Relaxed structures from a DFT study of the etch step *AlBr + *Br → AlBr2(g) (the Al is an adatom, and takes Br from the terrace) on Al(111) with 3.6 Br per nm² on its terrace

They can include metastable forms and reference structures, such as a clean host or a free molecule. Learned potentials proposed many of the starting structures, and made any amorphous part.

A slab (Al65Br5), relaxed in r2SCAN+rVV10 with the first 32 atoms held:
70
Lattice="11.281 0 0 -5.6405 9.7696 0 0 0 25" pbc="T T F"
Al 0 1.628 6
Al 2.82 1.628 6
Al 5.641 1.628 6
Al 8.461 1.628 6
Al -1.41 4.071 6
Al 1.41 4.071 6
Al 4.23 4.071 6
Al 7.051 4.071 6
Al -2.82 6.513 6
Al 0 6.513 6
Al 2.82 6.513 6
Al 5.641 6.513 6
Al -4.23 8.956 6
Al -1.41 8.956 6
Al 1.41 8.956 6
Al 4.23 8.956 6
Al 1.41 0.814 8.303
Al 4.23 0.814 8.303
Al 7.051 0.814 8.303
Al 9.871 0.814 8.303
Al 0 3.257 8.303
Al 2.82 3.257 8.303
Al 5.64 3.257 8.303
Al 8.461 3.257 8.303
Al -1.41 5.699 8.303
Al 1.41 5.699 8.303
Al 4.23 5.699 8.303
Al 7.051 5.699 8.303
Al -2.82 8.141 8.303
Al 0 8.141 8.303
Al 2.82 8.141 8.303
Al 5.641 8.141 8.303
Al -1.391 2.428 10.546
Al -2.796 9.751 10.548
Al 2.842 9.752 10.546
Al 5.623 0.017 10.63
Al 11.263 0.011 10.631
Al 1.39 2.434 10.55
Al 4.239 2.434 10.563
Al 7.025 2.465 10.564
Al 0.015 4.897 10.598
Al 2.825 4.886 10.636
Al 5.662 4.864 10.602
Al 8.436 4.86 10.59
Al -4.21 7.326 10.551
Al -1.371 7.324 10.576
Al 1.42 7.3 10.591
Al 4.247 7.338 10.577
Al 2.758 1.617 12.78
Al 8.399 1.643 12.751
Al -1.423 4.047 12.825
Al -2.796 6.508 12.841
Al -4.171 8.935 12.808
Al 1.46 8.941 12.812
Al 1.368 3.991 12.897
Al 4.213 4.061 12.884
Al 5.69 6.533 12.855
Al 2.897 6.557 12.934
Al -0.026 1.613 12.977
Al 5.613 1.645 12.962
Al -1.384 8.949 12.968
Al 4.263 8.957 12.977
Al 0.008 6.517 13.059
Al 7.032 4.089 13.181
Al 2.055 5.281 15.074
Br 4.799 0.541 15.174
Br 10.465 0.493 15.199
Br 7.224 3.961 15.531
Br 0.046 6.421 15.753
Br 3.223 4.503 16.843

A slab (Al65Br5), relaxed in r2SCAN+rVV10 with the first 32 atoms held:
70
Lattice="11.281 0 0 -5.6405 9.7696 0 0 0 25" pbc="T T F"
Al 0 1.628 6
Al 2.82 1.628 6
Al 5.641 1.628 6
Al 8.461 1.628 6
Al -1.41 4.071 6
Al 1.41 4.071 6
Al 4.23 4.071 6
Al 7.051 4.071 6
Al -2.82 6.513 6
Al 0 6.513 6
Al 2.82 6.513 6
Al 5.641 6.513 6
Al -4.23 8.956 6
Al -1.41 8.956 6
Al 1.41 8.956 6
Al 4.23 8.956 6
Al 1.41 0.814 8.303
Al 4.23 0.814 8.303
Al 7.051 0.814 8.303
Al 9.871 0.814 8.303
Al 0 3.257 8.303
Al 2.82 3.257 8.303
Al 5.64 3.257 8.303
Al 8.461 3.257 8.303
Al -1.41 5.699 8.303
Al 1.41 5.699 8.303
Al 4.23 5.699 8.303
Al 7.051 5.699 8.303
Al -2.82 8.141 8.303
Al 0 8.141 8.303
Al 2.82 8.141 8.303
Al 5.641 8.141 8.303
Al -1.391 2.438 10.53
Al 4.232 2.455 10.538
Al 0.01 0 10.63
Al 5.652 0.002 10.562
Al 1.397 2.425 10.571
Al 7.053 2.48 10.562
Al 0.014 4.902 10.599
Al 2.81 4.878 10.615
Al 5.66 4.879 10.593
Al 8.43 4.88 10.59
Al -1.39 7.32 10.581
Al 1.397 7.328 10.584
Al 4.227 7.35 10.565
Al -4.225 7.351 10.566
Al 2.817 9.74 10.62
Al -2.843 9.766 10.571
Al 2.886 1.634 12.794
Al 5.669 1.646 12.826
Al 8.477 1.676 12.782
Al -1.402 4.071 12.823
Al -2.826 6.538 12.842
Al 2.832 6.481 12.815
Al -1.394 8.975 12.848
Al -0.03 1.608 12.941
Al 1.396 3.964 12.891
Al 4.247 4.067 12.872
Al 5.647 6.548 12.855
Al 4.205 8.953 12.942
Al -0.015 6.531 13.045
Al -4.224 8.948 13.009
Al 1.398 8.976 12.972
Al 7.052 4.099 13.163
Al 2.029 5.298 15.048
Br 0.994 0.474 15.201
Br 2.839 9.061 15.19
Br 7.252 4.041 15.517
Br -0.006 6.374 15.734
Br 3.309 4.718 16.814

A slab (Al65Br5), relaxed in r2SCAN+rVV10 with the first 32 atoms held:
70
Lattice="11.281 0 0 -5.6405 9.7696 0 0 0 25" pbc="T T F"
Al 0 1.628 6
Al 2.82 1.628 6
Al 5.641 1.628 6
Al 8.461 1.628 6
Al -1.41 4.071 6
Al 1.41 4.071 6
Al 4.23 4.071 6
Al 7.051 4.071 6
Al -2.82 6.513 6
Al 0 6.513 6
Al 2.82 6.513 6
Al 5.641 6.513 6
Al -4.23 8.956 6
Al -1.41 8.956 6
Al 1.41 8.956 6
Al 4.23 8.956 6
Al 1.41 0.814 8.303
Al 4.23 0.814 8.303
Al 7.051 0.814 8.303
Al 9.871 0.814 8.303
Al 0 3.257 8.303
Al 2.82 3.257 8.303
Al 5.64 3.257 8.303
Al 8.461 3.257 8.303
Al -1.41 5.699 8.303
Al 1.41 5.699 8.303
Al 4.23 5.699 8.303
Al 7.051 5.699 8.303
Al -2.82 8.141 8.303
Al 0 8.141 8.303
Al 2.82 8.141 8.303
Al 5.641 8.141 8.303
Al 2.819 0.006 10.528
Al 11.26 0.007 10.586
Al -1.387 2.415 10.578
Al 1.378 2.42 10.605
Al 4.227 2.441 10.566
Al 7.053 2.464 10.591
Al -0.012 4.893 10.554
Al 2.821 4.867 10.618
Al 5.674 4.883 10.588
Al 8.433 4.864 10.593
Al -1.39 7.316 10.565
Al 1.384 7.32 10.627
Al 4.26 7.317 10.64
Al 7.028 7.324 10.567
Al 2.819 9.738 10.557
Al 0.023 9.751 10.556
Al 5.66 1.594 12.833
Al 8.465 1.584 12.83
Al 4.336 4.035 12.848
Al -1.431 4.074 12.824
Al 1.313 4.066 12.842
Al -2.821 6.54 12.831
Al 2.813 6.477 12.827
Al -4.185 9.021 12.774
Al -1.44 9.005 12.777
Al 2.834 1.673 12.881
Al -0.045 6.523 13.016
Al 5.691 6.503 12.994
Al 1.418 8.93 12.971
Al 4.218 8.93 12.953
Al -0.017 1.613 13.163
Al 7.09 4.056 13.205
Al 2.832 4.689 14.876
Br 5.195 7.709 15.173
Br 0.472 7.782 15.22
Br -0.03 1.818 15.516
Br 7.09 4.004 15.56
Br 2.848 4.724 17.115

A slab (Al64Br3), relaxed in r2SCAN+rVV10 with the first 32 atoms held:
67
Lattice="11.281 0 0 -5.6405 9.7696 0 0 0 25" pbc="T T F"
Al 0 1.628 6
Al 2.82 1.628 6
Al 5.641 1.628 6
Al 8.461 1.628 6
Al -1.41 4.071 6
Al 1.41 4.071 6
Al 4.23 4.071 6
Al 7.051 4.071 6
Al -2.82 6.513 6
Al 0 6.513 6
Al 2.82 6.513 6
Al 5.641 6.513 6
Al -4.23 8.956 6
Al -1.41 8.956 6
Al 1.41 8.956 6
Al 4.23 8.956 6
Al 1.41 0.814 8.303
Al 4.23 0.814 8.303
Al 7.051 0.814 8.303
Al 9.871 0.814 8.303
Al 0 3.257 8.303
Al 2.82 3.257 8.303
Al 5.64 3.257 8.303
Al 8.461 3.257 8.303
Al -1.41 5.699 8.303
Al 1.41 5.699 8.303
Al 4.23 5.699 8.303
Al 7.051 5.699 8.303
Al -2.82 8.141 8.303
Al 0 8.141 8.303
Al 2.82 8.141 8.303
Al 5.641 8.141 8.303
Al 2.83 0.004 10.545
Al 5.645 0 10.572
Al 11.264 0.009 10.596
Al -1.391 2.42 10.589
Al 1.381 2.42 10.595
Al 4.231 2.444 10.56
Al 7.048 2.469 10.6
Al -0.011 4.882 10.555
Al 2.817 4.883 10.552
Al 5.663 4.886 10.593
Al 8.429 4.868 10.597
Al -1.415 7.326 10.575
Al 1.406 7.324 10.558
Al 4.256 7.335 10.647
Al 7.029 7.324 10.57
Al 2.825 9.757 10.568
Al -1.41 4.071 12.831
Al 1.404 4.073 12.836
Al 4.222 4.078 12.844
Al 2.767 6.487 12.823
Al -4.16 9.004 12.786
Al 2.851 1.645 12.85
Al 5.643 1.615 12.854
Al 8.467 1.594 12.852
Al -2.83 6.531 12.853
Al -0.017 6.514 12.879
Al 1.413 8.934 12.879
Al -1.384 8.959 12.873
Al 5.644 6.497 12.985
Al 4.211 8.946 12.974
Al 0.011 1.622 13.167
Al 7.052 4.067 13.177
Br 5.074 7.68 15.17
Br 0.047 1.84 15.521
Br 7.068 3.997 15.538

A slab (Al64Br3), relaxed in r2SCAN+rVV10 with the first 32 atoms held:
67
Lattice="11.281 0 0 -5.6405 9.7696 0 0 0 25" pbc="T T F"
Al 0 1.628 6
Al 2.82 1.628 6
Al 5.641 1.628 6
Al 8.461 1.628 6
Al -1.41 4.071 6
Al 1.41 4.071 6
Al 4.23 4.071 6
Al 7.051 4.071 6
Al -2.82 6.513 6
Al 0 6.513 6
Al 2.82 6.513 6
Al 5.641 6.513 6
Al -4.23 8.956 6
Al -1.41 8.956 6
Al 1.41 8.956 6
Al 4.23 8.956 6
Al 1.41 0.814 8.303
Al 4.23 0.814 8.303
Al 7.051 0.814 8.303
Al 9.871 0.814 8.303
Al 0 3.257 8.303
Al 2.82 3.257 8.303
Al 5.64 3.257 8.303
Al 8.461 3.257 8.303
Al -1.41 5.699 8.303
Al 1.41 5.699 8.303
Al 4.23 5.699 8.303
Al 7.051 5.699 8.303
Al -2.82 8.141 8.303
Al 0 8.141 8.303
Al 2.82 8.141 8.303
Al 5.641 8.141 8.303
Al 8.443 0.009 10.558
Al 1.406 2.434 10.589
Al 4.234 2.432 10.565
Al 9.86 2.425 10.577
Al 7.078 2.452 10.65
Al 0.022 4.894 10.558
Al 2.834 4.88 10.57
Al 5.663 4.886 10.577
Al 8.461 4.867 10.566
Al -1.389 7.31 10.558
Al 1.396 7.339 10.641
Al 4.247 7.314 10.558
Al -5.633 9.756 10.585
Al -2.848 9.76 10.555
Al 0.01 9.756 10.559
Al 7.028 7.336 10.651
Al 5.592 1.592 12.829
Al -1.332 4.095 12.813
Al -2.767 6.476 12.828
Al 2.882 6.496 12.827
Al -1.485 8.962 12.793
Al 4.161 8.986 12.807
Al -0.013 1.628 12.884
Al 2.788 1.623 12.887
Al 1.444 4.081 12.881
Al 4.257 4.054 12.888
Al 8.446 1.629 13.01
Al 7.054 4.078 13.008
Al 0.037 6.511 12.996
Al 5.662 6.493 13.011
Al -4.252 8.962 13.008
Al 1.394 8.975 12.982
Br 7.822 2.921 15.245
Br 0.589 7.771 15.228
Br 6.311 7.81 15.244

A slab (Al64Br3), relaxed in r2SCAN+rVV10 with the first 32 atoms held:
67
Lattice="11.281 0 0 -5.6405 9.7696 0 0 0 25" pbc="T T F"
Al 0 1.628 6
Al 2.82 1.628 6
Al 5.641 1.628 6
Al 8.461 1.628 6
Al -1.41 4.071 6
Al 1.41 4.071 6
Al 4.23 4.071 6
Al 7.051 4.071 6
Al -2.82 6.513 6
Al 0 6.513 6
Al 2.82 6.513 6
Al 5.641 6.513 6
Al -4.23 8.956 6
Al -1.41 8.956 6
Al 1.41 8.956 6
Al 4.23 8.956 6
Al 1.41 0.814 8.303
Al 4.23 0.814 8.303
Al 7.051 0.814 8.303
Al 9.871 0.814 8.303
Al 0 3.257 8.303
Al 2.82 3.257 8.303
Al 5.64 3.257 8.303
Al 8.461 3.257 8.303
Al -1.41 5.699 8.303
Al 1.41 5.699 8.303
Al 4.23 5.699 8.303
Al 7.051 5.699 8.303
Al -2.82 8.141 8.303
Al 0 8.141 8.303
Al 2.82 8.141 8.303
Al 5.641 8.141 8.303
Al 2.83 0.003 10.561
Al 1.403 2.45 10.561
Al 7.062 2.434 10.584
Al 9.849 2.421 10.556
Al 4.222 2.472 10.556
Al -2.818 4.898 10.585
Al -0.002 4.898 10.559
Al 5.628 4.879 10.584
Al -4.201 7.319 10.557
Al 1.41 7.327 10.578
Al 4.221 7.319 10.557
Al 0.013 9.765 10.559
Al 5.638 9.76 10.561
Al 8.432 0.008 10.654
Al 2.843 4.904 10.654
Al -1.403 7.298 10.653
Al 5.581 1.687 12.81
Al -1.431 3.99 12.811
Al 1.344 4.055 12.832
Al 5.719 6.534 12.811
Al 4.276 8.905 12.833
Al -1.39 9.019 12.832
Al -0.017 1.584 12.865
Al 2.79 1.664 12.863
Al 7.051 4.07 12.883
Al -4.185 8.963 12.864
Al 8.455 1.605 13.011
Al 4.215 4.087 13.019
Al -2.798 6.519 13.012
Al 0.017 6.515 13.001
Al 2.811 6.525 12.996
Al 1.404 8.94 13.003
Br 7.693 0.476 15.243
Br 3.634 5.276 15.247
Br -1.45 6.425 15.244

A slab (Al64Br3), relaxed in r2SCAN+rVV10 with the first 32 atoms held:
67
Lattice="11.281 0 0 -5.6405 9.7696 0 0 0 25" pbc="T T F"
Al 0 1.628 6
Al 2.82 1.628 6
Al 5.641 1.628 6
Al 8.461 1.628 6
Al -1.41 4.071 6
Al 1.41 4.071 6
Al 4.23 4.071 6
Al 7.051 4.071 6
Al -2.82 6.513 6
Al 0 6.513 6
Al 2.82 6.513 6
Al 5.641 6.513 6
Al -4.23 8.956 6
Al -1.41 8.956 6
Al 1.41 8.956 6
Al 4.23 8.956 6
Al 1.41 0.814 8.303
Al 4.23 0.814 8.303
Al 7.051 0.814 8.303
Al 9.871 0.814 8.303
Al 0 3.257 8.303
Al 2.82 3.257 8.303
Al 5.64 3.257 8.303
Al 8.461 3.257 8.303
Al -1.41 5.699 8.303
Al 1.41 5.699 8.303
Al 4.23 5.699 8.303
Al 7.051 5.699 8.303
Al -2.82 8.141 8.303
Al 0 8.141 8.303
Al 2.82 8.141 8.303
Al 5.641 8.141 8.303
Al -1.395 7.312 10.546
Al 2.814 0.012 10.572
Al 5.635 0.028 10.559
Al 8.45 0.017 10.552
Al -1.404 2.449 10.583
Al 1.428 2.424 10.566
Al 4.233 2.42 10.643
Al 7.037 2.451 10.575
Al -2.812 4.887 10.572
Al 0.014 4.899 10.572
Al 2.827 4.908 10.565
Al 5.642 4.912 10.572
Al 1.414 7.305 10.641
Al 4.239 7.328 10.573
Al 7.031 7.35 10.644
Al -5.622 9.762 10.581
Al 1.434 4.006 12.802
Al 4.232 4.138 12.841
Al -2.769 6.469 12.841
Al -1.406 8.881 12.793
Al 1.379 9.022 12.821
Al 4.162 8.999 12.804
Al 0.007 1.604 12.888
Al 8.444 1.667 12.889
Al -1.382 4.057 12.877
Al 7.048 4.095 12.884
Al 2.82 1.611 13.001
Al 5.643 1.666 12.997
Al 0.02 6.494 12.994
Al 2.831 6.548 12.993
Al 5.647 6.528 13.013
Al -4.209 8.959 12.989
Br 4.269 1.495 15.232
Br 1.419 6.446 15.233
Br 6.26 7.814 15.237

A slab (Al64Br3), relaxed in r2SCAN+rVV10 with the first 32 atoms held:
67
Lattice="11.281 0 0 -5.6405 9.7696 0 0 0 25" pbc="T T F"
Al 0 1.628 6
Al 2.82 1.628 6
Al 5.641 1.628 6
Al 8.461 1.628 6
Al -1.41 4.071 6
Al 1.41 4.071 6
Al 4.23 4.071 6
Al 7.051 4.071 6
Al -2.82 6.513 6
Al 0 6.513 6
Al 2.82 6.513 6
Al 5.641 6.513 6
Al -4.23 8.956 6
Al -1.41 8.956 6
Al 1.41 8.956 6
Al 4.23 8.956 6
Al 1.41 0.814 8.303
Al 4.23 0.814 8.303
Al 7.051 0.814 8.303
Al 9.871 0.814 8.303
Al 0 3.257 8.303
Al 2.82 3.257 8.303
Al 5.64 3.257 8.303
Al 8.461 3.257 8.303
Al -1.41 5.699 8.303
Al 1.41 5.699 8.303
Al 4.23 5.699 8.303
Al 7.051 5.699 8.303
Al -2.82 8.141 8.303
Al 0 8.141 8.303
Al 2.82 8.141 8.303
Al 5.641 8.141 8.303
Al 8.434 0.012 10.644
Al 4.214 2.45 10.554
Al 7.056 2.42 10.573
Al 9.855 2.429 10.563
Al 1.406 2.463 10.564
Al 0.024 4.901 10.644
Al 2.799 4.891 10.573
Al 5.641 4.885 10.579
Al 8.463 4.867 10.554
Al -4.214 7.343 10.572
Al -1.397 7.336 10.579
Al 1.396 7.334 10.578
Al 4.245 7.338 10.555
Al -2.817 9.741 10.644
Al -5.621 9.763 10.564
Al 0.002 9.754 10.579
Al 2.79 1.694 12.842
Al 5.56 1.654 12.803
Al -1.452 4.011 12.84
Al -2.803 6.431 12.804
Al 2.883 6.57 12.804
Al 4.302 8.949 12.842
Al 0 1.628 12.87
Al 7.027 4.033 12.872
Al 4.21 4.11 12.872
Al 5.686 6.511 12.872
Al 8.456 1.61 12.993
Al 1.396 4.084 12.998
Al -0.011 6.522 13.001
Al 1.407 8.939 13.004
Al -4.212 8.961 12.992
Al -1.395 8.96 13.005
Br 7.646 0.445 15.235
Br 0.798 5.349 15.237
Br -2.791 8.845 15.236

A slab (Al64Br3), relaxed in r2SCAN+rVV10 with the first 32 atoms held:
67
Lattice="11.281 0 0 -5.6405 9.7696 0 0 0 25" pbc="T T F"
Al 0 1.628 6
Al 2.82 1.628 6
Al 5.641 1.628 6
Al 8.461 1.628 6
Al -1.41 4.071 6
Al 1.41 4.071 6
Al 4.23 4.071 6
Al 7.051 4.071 6
Al -2.82 6.513 6
Al 0 6.513 6
Al 2.82 6.513 6
Al 5.641 6.513 6
Al -4.23 8.956 6
Al -1.41 8.956 6
Al 1.41 8.956 6
Al 4.23 8.956 6
Al 1.41 0.814 8.303
Al 4.23 0.814 8.303
Al 7.051 0.814 8.303
Al 9.871 0.814 8.303
Al 0 3.257 8.303
Al 2.82 3.257 8.303
Al 5.64 3.257 8.303
Al 8.461 3.257 8.303
Al -1.41 5.699 8.303
Al 1.41 5.699 8.303
Al 4.23 5.699 8.303
Al 7.051 5.699 8.303
Al -2.82 8.141 8.303
Al 0 8.141 8.303
Al 2.82 8.141 8.303
Al 5.641 8.141 8.303
Al -1.403 2.444 10.546
Al 2.816 4.894 10.545
Al 5.654 4.863 10.55
Al 5.643 0.017 10.567
Al 1.413 2.446 10.559
Al 4.252 2.432 10.568
Al 7.025 2.453 10.639
Al -0.002 4.927 10.587
Al 8.446 4.88 10.565
Al -4.227 7.343 10.581
Al -1.385 7.319 10.613
Al 1.385 7.322 10.606
Al 4.235 7.347 10.573
Al 5.651 9.736 10.636
Al -2.824 9.76 10.583
Al 2.837 9.761 10.561
Al 8.519 1.604 12.824
Al 0.019 1.671 12.822
Al -1.429 4.071 12.847
Al 1.401 4.089 12.84
Al 4.169 4.079 12.787
Al 5.639 6.429 12.8
Al 2.817 1.633 12.873
Al -2.845 6.504 12.871
Al 2.827 6.528 12.852
Al -1.416 8.978 12.884
Al 1.428 8.982 12.866
Al 5.64 1.611 12.992
Al 7.068 4.049 12.987
Al 4.236 8.95 12.992
Al -4.216 8.961 13.001
Al -0.006 6.526 13.17
Br 6.215 2.896 15.213
Br 5.639 8.817 15.219
Br 0.005 6.522 15.543

A slab (Al65Br5), relaxed in r2SCAN+rVV10 with the first 32 atoms held:
70
Lattice="11.281 0 0 -5.6405 9.7696 0 0 0 25" pbc="T T F"
Al 0 1.628 6
Al 2.82 1.628 6
Al 5.641 1.628 6
Al 8.461 1.628 6
Al -1.41 4.071 6
Al 1.41 4.071 6
Al 4.23 4.071 6
Al 7.051 4.071 6
Al -2.82 6.513 6
Al 0 6.513 6
Al 2.82 6.513 6
Al 5.641 6.513 6
Al -4.23 8.956 6
Al -1.41 8.956 6
Al 1.41 8.956 6
Al 4.23 8.956 6
Al 1.41 0.814 8.303
Al 4.23 0.814 8.303
Al 7.051 0.814 8.303
Al 9.871 0.814 8.303
Al 0 3.257 8.303
Al 2.82 3.257 8.303
Al 5.64 3.257 8.303
Al 8.461 3.257 8.303
Al -1.41 5.699 8.303
Al 1.41 5.699 8.303
Al 4.23 5.699 8.303
Al 7.051 5.699 8.303
Al -2.82 8.141 8.303
Al 0 8.141 8.303
Al 2.82 8.141 8.303
Al 5.641 8.141 8.303
Al 1.407 7.329 10.545
Al 5.624 0.013 10.578
Al 8.487 0.005 10.622
Al 4.265 2.414 10.592
Al 7.036 2.413 10.594
Al 9.851 2.433 10.563
Al 1.425 2.465 10.553
Al -2.82 4.893 10.579
Al 0.023 4.872 10.555
Al 2.816 4.88 10.636
Al 5.635 4.888 10.582
Al -1.454 7.331 10.635
Al 4.227 7.33 10.594
Al 7.051 7.31 10.581
Al -2.819 9.746 10.557
Al 5.618 9.767 10.554
Al 2.831 1.584 12.819
Al 0.043 1.678 12.776
Al 4.286 4.016 12.843
Al 0.012 6.48 12.795
Al -4.301 8.982 12.787
Al 1.355 8.952 12.804
Al -1.392 4.07 12.853
Al 7.074 4.07 12.875
Al 5.647 6.527 12.901
Al 2.784 6.597 12.9
Al 8.465 1.628 12.951
Al -2.833 6.486 13.006
Al -1.438 8.934 12.966
Al 4.22 8.954 13.011
Al 1.438 4.067 13.057
Al 5.65 1.593 13.2
Al 3.526 5.265 15.035
Br 9.376 0.399 15.197
Br -2.246 7.75 15.194
Br 5.532 1.667 15.563
Br 1.571 4.078 15.771
Br 4.833 5.995 16.731

A slab (Al65Br5), relaxed in r2SCAN+rVV10 with the first 32 atoms held:
70
Lattice="11.281 0 0 -5.6405 9.7696 0 0 0 25" pbc="T T F"
Al 0 1.628 6
Al 2.82 1.628 6
Al 5.641 1.628 6
Al 8.461 1.628 6
Al -1.41 4.071 6
Al 1.41 4.071 6
Al 4.23 4.071 6
Al 7.051 4.071 6
Al -2.82 6.513 6
Al 0 6.513 6
Al 2.82 6.513 6
Al 5.641 6.513 6
Al -4.23 8.956 6
Al -1.41 8.956 6
Al 1.41 8.956 6
Al 4.23 8.956 6
Al 1.41 0.814 8.303
Al 4.23 0.814 8.303
Al 7.051 0.814 8.303
Al 9.871 0.814 8.303
Al 0 3.257 8.303
Al 2.82 3.257 8.303
Al 5.64 3.257 8.303
Al 8.461 3.257 8.303
Al -1.41 5.699 8.303
Al 1.41 5.699 8.303
Al 4.23 5.699 8.303
Al 7.051 5.699 8.303
Al -2.82 8.141 8.303
Al 0 8.141 8.303
Al 2.82 8.141 8.303
Al 5.641 8.141 8.303
Al 1.417 2.422 10.55
Al 4.208 2.43 10.541
Al -1.424 7.343 10.55
Al -0.022 9.757 10.542
Al 2.835 0.008 10.628
Al 8.48 0.007 10.64
Al 9.852 2.447 10.582
Al 7.075 2.457 10.554
Al -0.025 4.871 10.648
Al 2.796 4.876 10.577
Al 5.657 4.897 10.641
Al 8.455 4.866 10.583
Al 1.39 7.311 10.578
Al 4.215 7.319 10.576
Al 7.008 7.308 10.556
Al 5.602 9.742 10.557
Al 0.038 1.611 12.783
Al 5.696 1.66 12.773
Al 4.211 4.025 12.815
Al -2.815 6.556 12.782
Al -4.303 8.914 12.809
Al 1.363 8.96 12.816
Al 1.47 3.979 12.893
Al 2.81 6.505 12.87
Al -0.048 6.611 12.895
Al 2.835 1.595 12.977
Al 8.471 1.64 12.978
Al 7.068 4.072 12.985
Al 5.6 6.498 13.026
Al 4.196 8.925 13.03
Al -1.431 8.984 12.978
Al -1.4 4.077 13.065
Al 0.773 5.328 15.026
Br 9.239 0.306 15.239
Br 3.545 0.409 15.223
Br 6.316 5.385 15.235
Br -1.187 4.192 15.804
Br 2.102 6.091 16.698

A slab (Al65Br5), relaxed in r2SCAN+rVV10 with the first 32 atoms held:
70
Lattice="11.281 0 0 -5.6405 9.7696 0 0 0 25" pbc="T T F"
Al 0 1.628 6
Al 2.82 1.628 6
Al 5.641 1.628 6
Al 8.461 1.628 6
Al -1.41 4.071 6
Al 1.41 4.071 6
Al 4.23 4.071 6
Al 7.051 4.071 6
Al -2.82 6.513 6
Al 0 6.513 6
Al 2.82 6.513 6
Al 5.641 6.513 6
Al -4.23 8.956 6
Al -1.41 8.956 6
Al 1.41 8.956 6
Al 4.23 8.956 6
Al 1.41 0.814 8.303
Al 4.23 0.814 8.303
Al 7.051 0.814 8.303
Al 9.871 0.814 8.303
Al 0 3.257 8.303
Al 2.82 3.257 8.303
Al 5.64 3.257 8.303
Al 8.461 3.257 8.303
Al -1.41 5.699 8.303
Al 1.41 5.699 8.303
Al 4.23 5.699 8.303
Al 7.051 5.699 8.303
Al -2.82 8.141 8.303
Al 0 8.141 8.303
Al 2.82 8.141 8.303
Al 5.641 8.141 8.303
Al 1.424 2.451 10.549
Al 0.011 4.879 10.546
Al 1.408 7.33 10.544
Al 5.617 9.767 10.55
Al 5.624 0.013 10.572
Al 8.485 0.005 10.627
Al 4.266 2.413 10.599
Al 7.035 2.409 10.599
Al 9.85 2.429 10.562
Al -2.816 4.89 10.576
Al 2.833 4.889 10.621
Al 5.638 4.897 10.585
Al -1.448 7.337 10.642
Al 4.239 7.326 10.6
Al 7.044 7.305 10.583
Al -2.814 9.749 10.562
Al 2.825 1.592 12.845
Al 0.04 1.679 12.78
Al 4.262 4.019 12.843
Al 0.016 6.472 12.812
Al 1.349 8.948 12.803
Al -4.308 8.98 12.784
Al -1.39 4.068 12.864
Al 1.443 4.072 12.89
Al 7.082 4.07 12.855
Al 2.774 6.58 12.896
Al 8.47 1.628 12.958
Al -2.817 6.49 12.985
Al -1.436 8.948 12.975
Al 4.215 8.959 12.989
Al 5.657 6.518 13.057
Al 5.649 1.599 13.196
Al 3.512 5.266 15.049
Br 9.332 0.373 15.191
Br -2.168 7.785 15.191
Br 5.579 1.743 15.559
Br 5.503 6.364 15.791
Br 2.242 4.505 16.759
